Relaxed point defects in Ca3MoO6 (R-3)

Each is one defect in a periodic cell, named by the atoms that it adds and removes. Nearby atoms may have rearranged, and its site needn't be the most stable one. Unless it was free, the lattice is the bulk crystal's, which may come from another functional.

One interstitial Cl atom (Ca24ClMo8O48, charge +2, atomic moments summing to 0.9 μB), loosely relaxed in r2SCAN:
81
Lattice="0 0 -10.9386 -9.3468 5.3964 -3.6462 9.3468 5.3964 -3.6462" pbc="T T T"
Mo 0.121 10.506 -18.001
O 0.69 9.207 -16.92
Mo 4.507 8.092 -16.183
Ca -1.508 8.823 -15.861
O 5.357 6.607 -15.386
O -4.081 6.573 -15.344
O 3.026 8.273 -15.179
O -0.956 9.506 -13.788
O -5.344 4.135 -13.701
O -1.564 5.781 -13.605
O 0.955 6.632 -13.463
O 0.563 4.018 -13.437
O 7.903 5.454 -13.353
Ca -3.831 5.92 -13.212
Ca 5.597 5.87 -13.15
Ca 2.297 8.412 -12.995
Ca -0.865 7.625 -12.352
Ca 2.356 5.065 -12.348
Ca -6.974 5.078 -12.175
Ca -1.308 4.185 -12.113
O 3.764 6.847 -12.084
O -5.618 6.857 -12.074
O -3.133 7.853 -12.066
Cl -0.783 1.726 -11.91
O -3.614 3.913 -11.756
O 3.055 2.908 -11.712
O 5.651 3.946 -11.671
O 0.588 9.303 -11.644
Mo -4.655 8.042 -10.926
Mo 4.68 8.054 -10.916
O 1.594 5.172 -10.16
O -0.617 6.813 -10.187
O -7.682 5.127 -10.074
O -1.005 4.082 -9.972
O 1.01 1.094 -9.761
O -4.058 6.591 -9.817
O 5.251 6.625 -9.791
O 3.128 8.281 -9.803
Ca 2.375 3.034 -9.538
Ca 6.125 4.521 -9.512
Ca 0.868 8.556 -9.549
Ca -3.195 4.498 -9.425
Mo -9.314 5.393 -9.093
Mo 0.04 5.384 -9.024
Ca -0.812 2.14 -8.719
Ca -6.085 6.212 -8.658
Ca 3.253 6.235 -8.666
Ca -2.327 7.705 -8.669
O -3.077 2.426 -8.353
O -5.227 4.092 -8.418
O 4.105 4.115 -8.37
O -0.914 9.57 -8.354
O 7.741 5.637 -8.112
O 0.704 3.892 -8.03
O -1.548 5.639 -7.978
O 1.025 6.709 -8.049
O -0.492 1.456 -6.581
O -5.651 6.777 -6.498
O -3.074 7.87 -6.496
O 3.713 6.82 -6.432
O 3.184 2.856 -6.12
O 5.66 3.847 -6.115
O -3.731 3.907 -6.148
Ca 6.976 5.606 -6.011
Ca 0.944 3.183 -5.876
Ca 1.492 7.107 -5.893
Ca -2.342 5.726 -5.84
Mo -4.672 8.076 -5.456
Ca -2.219 2.338 -5.318
Ca -5.549 4.842 -5.018
Ca 3.86 4.801 -5.027
O -0.87 4.208 -4.87
O -0.503 6.816 -4.882
O 1.618 5.148 -4.756
O -7.867 5.165 -4.734
O 0.998 1.274 -4.395
Mo 0.04 5.41 -3.705
O -3.331 2.345 -3.196
O -2.107 2.911 -3.064
O 4.079 4.183 -2.859
Ca 1.539 1.893 -2.278

One interstitial Cl atom (Ca24ClMo8O48, charge +4, atomic moments summing to 0.9 μB), loosely relaxed in r2SCAN:
81
Lattice="0 0 -10.9386 -9.3468 5.3964 -3.6462 9.3468 5.3964 -3.6462" pbc="T T T"
O 0.668 9.167 -16.946
Mo -4.673 8.076 -16.386
Mo 4.532 8.104 -16.163
Ca -1.501 8.778 -15.855
O -4.085 6.567 -15.314
O 3.057 8.254 -15.172
Mo 0.17 5.598 -14.434
O -0.943 9.471 -13.777
O -5.278 4.107 -13.711
O -1.487 5.835 -13.548
O 0.61 4.106 -13.396
O 7.903 5.428 -13.362
O 1.023 6.747 -13.39
Ca -3.831 5.926 -13.185
Ca 5.629 5.878 -13.174
Ca 2.321 8.527 -12.992
Ca -6.999 5.075 -12.197
Ca 2.469 5.051 -12.226
O 3.763 6.906 -12.211
Ca -0.923 7.709 -12.231
Cl -0.848 1.754 -11.977
Ca -1.241 4.253 -11.996
O -5.628 6.83 -12.044
O -3.155 7.841 -12.047
O -3.538 3.896 -11.79
O 3.071 2.903 -11.675
O 5.663 3.956 -11.696
O 0.582 9.338 -11.629
Mo -4.675 8.023 -10.896
Mo 4.571 8.048 -10.933
O -0.646 6.773 -10.16
O 1.563 5.143 -10.128
O -7.675 5.155 -10.074
O -1.018 4.06 -9.9
O 5.101 6.541 -9.863
O 1.001 1.074 -9.82
O -4.069 6.581 -9.79
O 3.072 8.26 -9.828
Ca 2.359 3.003 -9.502
Ca 6.06 4.462 -9.533
Ca 0.831 8.547 -9.537
Ca -3.188 4.487 -9.368
Mo -9.312 5.399 -9.105
Mo 0.025 5.369 -8.958
Ca -0.792 2.103 -8.78
Ca -6.087 6.235 -8.626
Ca 3.219 6.195 -8.643
Ca -2.349 7.706 -8.639
O -5.23 4.112 -8.423
O -0.945 9.584 -8.393
O 4.076 4.088 -8.341
O -3.045 2.396 -8.237
O 7.672 5.703 -8.233
O 0.693 3.9 -7.964
O 1.014 6.716 -8.04
O -1.553 5.625 -7.913
Mo 0.093 10.479 -7.091
O -0.387 1.436 -6.664
O -5.658 6.778 -6.472
O 3.798 6.851 -6.462
O -3.074 7.837 -6.473
O -3.803 3.886 -6.166
O 3.161 2.855 -6.085
O 5.643 3.839 -6.105
Ca 6.957 5.609 -6.102
Ca 1.505 7.083 -5.927
Ca -2.312 2.174 -5.799
Ca 0.95 3.13 -5.842
Ca -2.456 5.706 -5.829
Ca -5.578 4.836 -4.998
Ca 3.855 4.79 -5.016
O -0.53 6.639 -4.901
O -7.885 5.144 -4.754
O 1.518 5.108 -4.737
O -1.211 3.904 -4.548
O 5.408 6.613 -4.512
O 0.943 1.275 -4.361
O -2.893 2.632 -3.535
O -1.73 3.279 -3.367
O 4.071 4.183 -2.848
Ca 1.539 1.882 -2.232

One interstitial Fe atom (Ca24FeMo8O48, charge +2, atomic moments summing to 3.9 μB), loosely relaxed in r2SCAN:
81
Lattice="0 0 -10.9386 -9.3468 5.3964 -3.6462 9.3468 5.3964 -3.6462" pbc="T T T"
O 0.572 9.42 -16.714
Ca -1.651 8.705 -16.087
O 5.368 6.549 -15.361
O 3.165 8.274 -15.38
O -0.986 9.502 -13.94
O 0.574 3.915 -13.489
O -1.51 5.61 -13.491
O 0.958 6.605 -13.524
Ca -3.738 5.937 -13.257
Ca 2.363 8.414 -13.258
O 7.87 5.592 -13.073
Ca 5.542 5.885 -13.148
Ca -1.453 3.589 -12.38
Ca -6.71 5.011 -12.438
Ca 2.299 5.051 -12.367
Ca -0.848 7.538 -12.379
O -5.546 6.908 -12.162
O 3.694 6.867 -12.108
O -3.093 7.914 -12.11
O -0.584 1.452 -11.778
O -3.67 3.986 -11.771
O 2.988 2.872 -11.715
O 5.583 3.914 -11.734
O 0.638 9.301 -11.722
Fe -9.345 5.395 -11.449
Mo 4.631 8.106 -10.998
Mo 0.002 0.001 -10.771
O -0.983 4.257 -10.257
O -7.732 5.189 -10.293
O 1.6 5.234 -10.185
O -0.597 7.027 -10.158
O 5.242 6.661 -9.876
O -4.103 6.683 -9.843
O 3.104 8.339 -9.84
Ca 6.105 4.54 -9.612
Ca -3.27 4.587 -9.611
Ca 2.325 3.053 -9.505
Ca 0.879 8.638 -9.473
O 0.908 1.181 -9.425
Mo 0.017 5.492 -9.15
Mo -9.345 5.396 -8.969
Ca -0.982 2.474 -8.794
Ca -6.104 6.289 -8.732
Ca 3.227 6.277 -8.719
Ca -2.378 7.74 -8.734
O -3.205 2.536 -8.512
O -5.306 4.155 -8.466
O 4.1 4.16 -8.464
O 0.6 4.001 -8.088
O -1.615 5.623 -8.124
O 7.742 5.592 -8.071
O 0.994 6.77 -8.071
O -0.963 9.561 -8.129
Mo 4.704 2.73 -7.352
O -0.625 1.499 -6.648
O -3.195 7.812 -6.611
O -5.785 6.761 -6.513
O 3.733 6.79 -6.536
O 3.148 2.925 -6.23
O -3.735 3.899 -6.197
O 5.67 3.938 -6.196
Ca 0.88 3.236 -5.965
Ca -2.338 5.667 -5.965
Ca 1.481 7.254 -5.86
Ca 7.042 5.714 -5.825
Mo 4.749 8.033 -5.504
Ca -2.392 2.361 -5.087
Ca -5.513 4.861 -5.086
Ca 3.824 4.86 -5.074
O -0.592 6.748 -4.871
O -0.945 4.12 -4.821
O 1.554 5.162 -4.816
O -7.799 5.177 -4.492
O -4.059 6.583 -4.479
O 0.974 1.297 -4.429
Mo 0.012 5.355 -3.707
O -5.168 4.121 -2.964
O -2.964 2.401 -2.869
O 4.015 4.166 -2.89
Ca 1.428 1.839 -2.182
Mo 4.582 2.664 -1.859

One interstitial Fe atom (Ca24FeMo8O48, charge +4, atomic moments summing to 2 μB), loosely relaxed in r2SCAN:
81
Lattice="0 0 -10.9386 -9.3468 5.3964 -3.6462 9.3468 5.3964 -3.6462" pbc="T T T"
Mo -0.011 10.77 -18.083
O 0.536 9.459 -16.581
Ca -1.676 8.645 -16.105
O 3.176 8.264 -15.381
O 5.402 6.538 -15.35
Fe -0.007 10.764 -15.259
O -0.913 9.68 -14.137
O 0.573 3.895 -13.486
O -1.508 5.583 -13.514
O 0.952 6.585 -13.524
Ca -3.726 5.939 -13.272
Ca 2.365 8.377 -13.287
Ca 5.531 5.884 -13.134
O 7.938 5.58 -12.952
Ca -1.456 3.597 -12.376
Ca -6.653 4.999 -12.414
Ca 2.297 5.05 -12.351
Ca -0.847 7.445 -12.35
O -5.527 6.911 -12.167
O -3.067 7.942 -12.153
O 3.691 6.869 -12.112
O -3.668 3.982 -11.775
O 0.615 9.299 -11.798
O -0.565 1.462 -11.667
O 2.999 2.868 -11.678
O 5.602 3.914 -11.748
Mo 4.62 8.118 -11.017
O -7.897 5.172 -10.375
O -0.954 4.265 -10.26
O 1.616 5.245 -10.164
O -0.578 7.045 -10.151
O -4.059 6.678 -9.88
O 5.239 6.681 -9.881
O 3.103 8.359 -9.847
Ca 6.087 4.562 -9.653
Ca -3.261 4.574 -9.628
Ca 2.337 3.06 -9.472
Ca 0.91 8.599 -9.477
O 0.877 1.106 -9.216
Mo 0.033 5.491 -9.142
Ca -0.993 2.514 -8.755
Ca -5.973 6.341 -8.673
Ca 3.241 6.288 -8.705
Ca -2.372 7.714 -8.749
O -3.207 2.532 -8.515
O -5.324 4.156 -8.501
O 4.116 4.165 -8.471
O 0.613 4.005 -8.08
O -1.601 5.609 -8.134
O 7.772 5.621 -8.147
O 0.998 6.791 -8.057
O -0.965 9.553 -8.081
Mo 4.737 2.737 -7.376
O -0.472 1.371 -6.724
O -3.224 7.801 -6.641
O -5.809 6.744 -6.469
O 3.76 6.774 -6.518
O 3.19 2.916 -6.23
O -3.741 3.918 -6.223
O 5.707 3.933 -6.212
Ca 0.94 3.267 -5.989
Ca -2.318 5.656 -5.983
Ca 7.011 5.714 -5.841
Ca 1.502 7.231 -5.84
Mo 4.763 8.024 -5.493
Mo 0.061 0.06 -5.25
Ca -2.461 2.416 -5.058
Ca 3.85 4.845 -5.059
Ca -5.481 4.859 -5.076
O -0.913 4.086 -4.852
O -0.576 6.727 -4.875
O 1.577 5.154 -4.81
O -4.03 6.591 -4.485
O 1.029 1.296 -4.396
O -7.776 5.166 -4.36
Mo 0.022 5.328 -3.719
O -5.146 4.097 -2.968
O -2.933 2.383 -2.855
O 4.004 4.154 -2.871
Ca 1.465 1.88 -2.122
Mo 4.588 2.663 -1.846

One interstitial Fe atom (Ca24FeMo8O48, atomic moments summing to 3.9 μB), loosely relaxed in r2SCAN:
81
Lattice="0 0 -10.9386 -9.3468 5.3964 -3.6462 9.3468 5.3964 -3.6462" pbc="T T T"
O 0.586 9.384 -16.781
Ca -1.7 8.917 -16.212
O -4.095 6.628 -15.375
O 5.289 6.579 -15.351
O 3.103 8.299 -15.362
Fe 0.52 8.837 -14.717
O -1.123 9.347 -13.861
O 0.959 6.913 -13.605
O -1.508 5.643 -13.472
O 0.582 3.967 -13.437
O 7.786 5.656 -13.426
Ca -3.756 5.923 -13.218
Ca 5.505 5.917 -13.175
Ca 2.558 8.417 -13.051
Mo -0.005 10.759 -12.729
Ca -1.42 3.573 -12.38
Ca -6.859 5.09 -12.425
Ca 2.267 5.098 -12.418
Ca -0.873 7.537 -12.302
O -5.588 6.909 -12.14
O -3.127 7.872 -12.053
O 3.778 6.835 -11.992
O 2.99 2.918 -11.739
O -3.671 3.984 -11.722
O 5.563 3.98 -11.745
O 0.644 9.259 -11.735
Mo 0.009 0.022 -10.863
Mo -4.666 8.093 -10.946
O -7.675 5.005 -10.284
O -0.966 4.109 -10.182
O 1.592 5.186 -10.205
O -0.631 6.899 -10.148
O 0.964 1.23 -9.759
O -4.105 6.636 -9.83
O 5.311 6.658 -9.753
O 3.152 8.315 -9.819
Ca 2.354 3.068 -9.545
Ca -3.193 4.54 -9.549
Ca 6.128 4.514 -9.546
Ca 0.871 8.602 -9.53
Mo 0.009 5.385 -9.126
Ca -0.862 2.198 -8.675
Ca -6.14 6.225 -8.724
Ca 3.229 6.247 -8.739
Ca -2.359 7.716 -8.723
O -3.11 2.484 -8.414
O 4.094 4.146 -8.425
O -5.151 4.168 -8.345
O -0.924 9.493 -8.257
O 0.633 3.914 -8.062
O -1.592 5.591 -8.069
O 1.017 6.689 -8.111
O 7.733 5.57 -8.011
Mo -4.588 2.694 -7.222
O -0.578 1.385 -6.559
O 3.723 6.819 -6.559
O -3.209 7.84 -6.615
O -5.75 6.784 -6.523
O 3.137 2.892 -6.178
O 5.636 3.907 -6.156
O -3.687 3.893 -6.073
Ca 1.48 7.211 -5.989
Ca 0.868 3.196 -5.869
Ca -2.315 5.738 -5.88
Ca 7.028 5.701 -5.845
Mo 4.702 8.075 -5.475
Ca -5.543 4.884 -5.066
Ca 3.796 4.879 -5.081
Ca -2.283 2.33 -4.988
O -0.952 4.147 -4.87
O -0.585 6.966 -4.9
O 1.54 5.209 -4.838
O -7.81 5.129 -4.688
O 1.01 1.281 -4.437
Mo -0.009 5.436 -3.724
O -5.223 4.173 -2.915
O 3.995 4.202 -2.906
O -3.015 2.448 -2.834
Ca 1.403 1.852 -2.266
Mo 4.567 2.694 -1.854
O -0.573 1.398 -1.084

One interstitial Fe atom (Ca24FeMo8O48, charge +1, atomic moments summing to 3 μB), loosely relaxed in r2SCAN:
81
Lattice="0 0 -10.9386 -9.3468 5.3964 -3.6462 9.3468 5.3964 -3.6462" pbc="T T T"
Mo 0.011 10.782 -18.079
O 0.568 9.411 -16.693
Ca -1.641 8.72 -16.089
O 5.356 6.554 -15.363
O 3.159 8.275 -15.375
Fe 0.014 10.766 -15.127
O -0.993 9.486 -13.92
O 0.581 3.925 -13.49
O -1.509 5.611 -13.485
O 0.962 6.611 -13.522
Ca -3.74 5.93 -13.246
Ca 5.555 5.887 -13.154
Ca 2.358 8.426 -13.244
O 7.864 5.59 -13.09
Ca -1.444 3.569 -12.368
Ca -6.73 5.016 -12.435
Ca 2.304 5.051 -12.369
Ca -0.843 7.56 -12.384
O -5.545 6.906 -12.156
O 3.7 6.867 -12.111
O -3.094 7.908 -12.102
O -0.59 1.475 -11.843
O -3.669 3.986 -11.76
O 2.993 2.878 -11.717
O 5.584 3.919 -11.73
O 0.645 9.292 -11.728
Mo 4.634 8.104 -10.992
O -7.715 5.198 -10.268
O -0.99 4.248 -10.243
O 1.602 5.224 -10.185
O -0.599 7.001 -10.169
O 5.242 6.656 -9.873
O -4.104 6.685 -9.836
O 3.108 8.326 -9.841
Ca 6.115 4.54 -9.598
Ca -3.261 4.59 -9.6
Ca 2.321 3.042 -9.507
Ca 0.865 8.656 -9.491
O 0.918 1.181 -9.434
Mo 0.016 5.487 -9.146
Ca -0.97 2.448 -8.795
Ca -6.122 6.286 -8.729
Ca 3.223 6.272 -8.719
Ca -2.364 7.756 -8.73
O -3.198 2.537 -8.505
O -5.297 4.158 -8.459
O 4.097 4.158 -8.462
O -0.953 9.542 -8.215
O 0.603 3.994 -8.083
O -1.614 5.629 -8.111
O 7.722 5.594 -8.068
O 0.995 6.76 -8.073
Mo 4.704 2.732 -7.343
O -0.634 1.511 -6.618
O -3.192 7.813 -6.606
O -5.772 6.768 -6.513
O 3.722 6.795 -6.537
O 3.145 2.928 -6.225
O -3.736 3.898 -6.191
O 5.661 3.942 -6.194
Ca 0.875 3.23 -5.95
Ca -2.344 5.674 -5.954
Ca 1.473 7.266 -5.862
Ca 7.077 5.72 -5.818
Mo 4.747 8.037 -5.501
Mo -0.004 0.009 -5.34
Ca -2.381 2.349 -5.086
Ca -5.532 4.86 -5.08
Ca 3.821 4.869 -5.075
O -0.595 6.75 -4.867
O -0.952 4.126 -4.813
O 1.552 5.17 -4.818
O -7.794 5.16 -4.571
O -4.064 6.582 -4.47
O 0.98 1.314 -4.426
Mo 0.011 5.358 -3.699
O -5.174 4.129 -2.955
O -2.982 2.415 -2.873
O 4.02 4.174 -2.891
Ca 1.405 1.816 -2.179
Mo 4.583 2.665 -1.857

One interstitial Fe atom (Ca24FeMo8O48, charge +3, atomic moments summing to 4.8 μB), loosely relaxed in r2SCAN:
81
Lattice="0 0 -10.9386 -9.3468 5.3964 -3.6462 9.3468 5.3964 -3.6462" pbc="T T T"
O 0.552 9.432 -16.664
Ca -1.661 8.694 -16.066
O 3.16 8.298 -15.405
O 5.357 6.553 -15.348
Mo 9.31 5.403 -14.452
O -0.937 9.603 -13.937
O 0.575 3.909 -13.492
O -1.508 5.602 -13.496
O 0.957 6.605 -13.528
Ca -3.728 5.943 -13.271
Ca 2.37 8.408 -13.293
O 7.878 5.592 -13.093
Ca 5.529 5.886 -13.142
Ca -6.674 5.009 -12.511
Ca -1.458 3.596 -12.384
Ca 2.294 5.055 -12.357
Ca -0.848 7.496 -12.37
O -5.54 6.905 -12.17
O 3.685 6.873 -12.112
O -3.085 7.927 -12.124
O -0.579 1.454 -11.79
O -3.674 3.984 -11.78
O 2.998 2.873 -11.703
O 5.591 3.922 -11.738
O 0.623 9.307 -11.712
Fe -9.261 5.387 -11.55
Mo 4.62 8.108 -11.004
O -0.976 4.247 -10.257
O -7.799 5.187 -10.307
O 1.599 5.233 -10.174
O -0.589 7.031 -10.157
O -4.096 6.676 -9.859
O 5.239 6.668 -9.873
O 3.101 8.346 -9.838
Ca 6.081 4.545 -9.631
Ca -3.273 4.578 -9.62
Ca 2.322 3.055 -9.495
O 0.887 1.174 -9.377
Ca 0.895 8.605 -9.44
Mo 0.015 5.485 -9.15
Mo 9.316 5.401 -8.856
Ca -0.998 2.488 -8.769
Ca -6.075 6.294 -8.739
Ca 3.229 6.277 -8.71
Ca -2.385 7.725 -8.744
O -3.211 2.529 -8.51
O -5.318 4.152 -8.478
O 4.101 4.159 -8.465
O 0.591 3.996 -8.081
O -1.62 5.614 -8.134
O 0.99 6.764 -8.058
O -0.958 9.554 -8.141
O 7.724 5.602 -8.038
Mo 4.707 2.727 -7.362
O -0.57 1.41 -6.642
O -3.192 7.826 -6.616
O -5.791 6.767 -6.518
O 3.737 6.784 -6.528
O 3.149 2.917 -6.237
O -3.739 3.913 -6.216
O 5.671 3.931 -6.198
Ca 0.89 3.241 -5.977
Ca -2.33 5.672 -5.976
Ca 1.478 7.251 -5.853
Ca 6.991 5.714 -5.797
Mo 4.753 8.031 -5.507
Ca -2.436 2.4 -5.077
Ca 3.82 4.85 -5.072
Ca -5.501 4.87 -5.1
O -0.594 6.748 -4.864
O -0.939 4.112 -4.831
O 1.554 5.159 -4.821
O -4.051 6.592 -4.49
O 0.97 1.286 -4.416
O -7.79 5.177 -4.424
Mo 0.016 5.349 -3.713
O -5.138 4.11 -2.993
O -2.952 2.387 -2.864
O 4.009 4.168 -2.884
Ca 1.456 1.864 -2.149
Mo 4.587 2.668 -1.864
